Relaxed structures from a DFT study of the aqueous cleavage of the Si-Si bond of SiH(SiH3)2-SiH3 (a cluster model of silicon) by water (helped by NH3); 3 further explicit waters

They can include metastable forms and fragments. Learned potentials proposed many of the starting structures.

The reactants' complex (21 H, 1 N, 4 O and 4 Si atoms, singlet), relaxed in B3LYP-D4 in a continuum of water:
30
pbc="F F F"
Si 2.388 -2.092 0.281
Si 1.398 0.034 0.317
Si 2.976 1.67 -0.261
Si 0.609 0.464 2.484
O -1.925 -1.988 0.518
N -1.262 2.881 -0.063
O -1.953 -0.397 -2.833
O -0.69 -2.724 -1.817
O -2.631 0.545 -0.263
H 3.591 -2.085 1.156
H 1.451 -3.129 0.787
H 2.813 -2.465 -1.094
H 0.276 0.084 -0.655
H 2.352 3.02 -0.261
H 4.091 1.669 0.723
H 3.543 1.415 -1.612
H 1.73 0.32 3.451
H -0.458 -0.501 2.864
H 0.062 1.841 2.607
H -1.417 -1.977 1.342
H -2.147 -1.042 0.333
H -0.925 3.098 0.877
H -1.837 3.673 -0.359
H -0.44 2.873 -0.673
H -2.237 -0.033 -1.965
H -1.494 -1.231 -2.592
H -1.094 -3.557 -2.103
H -1.086 -2.54 -0.929
H -2.124 1.419 -0.154
H -3.563 0.759 -0.109

The products' complex (21 H, 1 N, 4 O and 4 Si atoms, singlet), relaxed in B3LYP-D4 in a continuum of water:
30
pbc="F F F"
Si -0.481 -0.246 2.894
Si -0.49 -1.511 0.898
Si 0.561 -3.565 1.405
Si -2.409 2.292 0.092
O 0.23 -0.751 -0.338
N 1.704 1.451 -0.285
O 0.531 2.449 -2.694
O -0.96 0.175 -2.493
O 2.193 -1.974 -1.664
H -1.299 0.998 2.806
H -1.018 -1.045 4.033
H 0.904 0.17 3.257
H -1.927 -1.839 0.621
H 1.998 -3.367 1.749
H -0.085 -4.229 2.574
H 0.512 -4.527 0.267
H -2.806 2.848 -1.225
H -0.956 2.486 0.294
H -3.149 3.004 1.164
H 1.127 0.542 -0.223
H -0.065 1.655 -2.695
H 1.383 1.969 -1.131
H 2.702 1.238 -0.365
H 1.551 2.028 0.548
H -0.06 3.209 -2.588
H -2.74 0.85 0.145
H -0.542 -0.226 -1.669
H -0.775 -0.454 -3.205
H 2.904 -2.099 -1.019
H 1.46 -1.53 -1.15

An intermediate (21 H, 1 N, 4 O and 4 Si atoms, singlet), relaxed in B3LYP-D4 in a continuum of water:
30
pbc="F F F"
Si -0.018 -0.491 -3.2
Si 0.744 0.757 -1.37
Si 3.063 0.657 -2.405
Si 1.576 -0.501 0.426
O -2.403 -1.359 3.008
N -2.289 -1.277 0.198
O -0.495 0.41 3.846
O -0.688 2.226 1.842
O -0.926 0.976 -0.528
H 0.621 -1.839 -3.17
H -1.493 -0.724 -3.266
H 0.368 0.134 -4.499
H 0.889 2.243 -1.482
H 4.169 1.128 -1.495
H 3.614 -0.641 -2.937
H 3.196 1.586 -3.584
H 2.494 0.32 1.268
H 2.386 -1.635 -0.105
H 0.568 -1.091 1.355
H -2.192 -2.23 3.376
H -1.693 -0.755 3.35
H -1.778 -0.393 -0.096
H -1.795 -2.097 -0.17
H -3.24 -1.27 -0.183
H 0.378 -0.007 3.788
H -0.506 1.08 3.113
H 0.082 2.809 1.753
H -0.775 1.776 0.955
H -2.33 -1.338 1.245
H -1.527 1.545 -1.036

An intermediate (21 H, 1 N, 4 O and 4 Si atoms, singlet), relaxed in B3LYP-D4 in a continuum of water:
30
pbc="F F F"
Si -1.014 1.762 1.991
Si -0.372 2.17 -0.238
Si 1.84 2.955 -0.31
Si -3.266 -0.584 -0.214
O 1.786 -0.641 -1.644
N -0.233 -2.215 0.719
O 2.238 -0.867 1.072
O -0.465 0.788 -1.176
O 0.782 -3.208 -1.753
H -0.5 2.868 2.848
H -2.488 1.698 2.174
H -0.417 0.491 2.48
H -1.258 3.233 -0.798
H 2.742 2.096 0.502
H 1.881 4.333 0.251
H 2.362 2.996 -1.703
H -4.186 0.625 -0.216
H -4.069 -1.48 -1.147
H -3.706 -1.192 1.11
H 2.318 -0.209 -2.328
H 0.056 -2.76 -0.123
H -1.003 -1.57 0.444
H -0.556 -2.842 1.462
H 0.596 -1.665 1.037
H 2.266 0.01 1.484
H 2.246 -0.693 0.102
H -1.268 0.208 -0.932
H 0.955 -0.106 -1.564
H 1.239 -2.338 -1.84
H 1.493 -3.863 -1.688
